Relaxed structures: AlAs0.5625P0.4375/In0.6875Al0.3125P on GaAs(001)

Each layer is strained to the substrate's lattice, and an alloy is one quasirandom cell.

A superlattice of the two layers (Al30As15In18P33), relaxed in r2SCAN:
96
Lattice="7.9917 0 0 0 7.9917 0 0 0 34.0518" pbc="T T T"
Al 4.029 0.003 0.73
Al 0.007 4.001 0.656
Al 3.99 3.99 0.673
Al 7.958 7.985 0.732
As 1.997 4 2.086
As 5.995 4.001 2.057
As 2.001 7.987 2.105
P 5.99 7.984 2.076
Al 5.994 1.959 3.412
Al 5.958 6.031 3.44
Al 1.997 1.999 3.488
Al 2.037 5.992 3.512
P 4.023 5.999 4.83
As 7.967 5.999 4.846
As 4.023 1.994 4.852
As 7.964 1.993 4.856
Al 4.049 4.049 6.197
Al 7.937 4 6.248
Al 4.043 7.94 6.208
Al 7.943 7.988 6.258
As 2.012 4.012 7.577
P 5.977 4.012 7.585
As 2.011 7.977 7.584
P 5.979 7.977 7.593
Al 5.948 2.003 8.88
Al 5.992 5.99 8.924
Al 2.045 1.997 8.96
Al 1.998 5.996 9.004
P 4.022 1.997 10.27
As 7.967 2.004 10.283
P 4.02 5.997 10.266
P 7.966 5.991 10.279
Al 4.012 4.001 11.569
Al 7.977 4.049 11.65
Al 7.938 7.943 11.634
Al 4.048 7.989 11.58
As 2.016 7.976 12.946
As 2.033 4.019 13.005
As 5.958 4.016 13.035
P 5.973 7.975 12.974
Al 5.972 1.932 14.335
Al 2.02 1.975 14.352
Al 2.072 6.027 14.413
Al 5.922 6.066 14.394
As 7.99 1.971 15.684
As 7.989 6.022 15.692
As 3.998 1.879 15.771
P 4.001 6.113 15.797
In 4.001 4.024 17.235
In 7.988 3.994 17.281
Al 3.992 7.958 17.292
In 0.009 0.002 17.359
P 5.867 0.005 18.727
P 2.13 7.987 18.748
P 2.013 3.996 18.769
P 5.981 3.985 18.767
In 2.049 2.002 20.295
In 5.944 1.996 20.293
In 2.042 5.986 20.296
In 5.956 5.991 20.256
P 7.975 6.003 21.734
P 7.99 1.99 21.76
P 3.999 2.1 21.9
P 4.022 5.886 21.858
Al 4.016 4.014 23.287
In 7.966 4.011 23.278
In 4.019 7.972 23.273
In 7.964 7.978 23.272
P 2.106 4.098 24.671
P 1.997 7.89 24.743
P 5.991 0.002 24.839
P 5.88 3.995 24.767
In 2.038 2.009 26.103
Al 5.956 2.005 26.109
Al 2.033 5.986 26.098
Al 5.96 5.988 26.103
P 0.002 5.965 27.337
P 7.892 2.024 27.433
P 3.996 6.084 27.468
P 4.099 1.907 27.563
In 7.977 4.022 28.944
Al 4.015 7.97 28.928
In 7.972 7.966 28.887
In 4.01 4.018 28.951
P 2.088 7.988 30.302
P 5.902 7.967 30.346
P 1.994 3.996 30.448
P 5.997 4.013 30.474
In 2.008 1.951 31.91
In 5.985 1.961 31.911
In 2.015 6.037 31.911
In 5.978 6.025 31.949
P -0.001 1.966 33.455
P 3.997 1.977 33.467
P 0.009 6.024 33.454
P 3.987 6.011 33.486
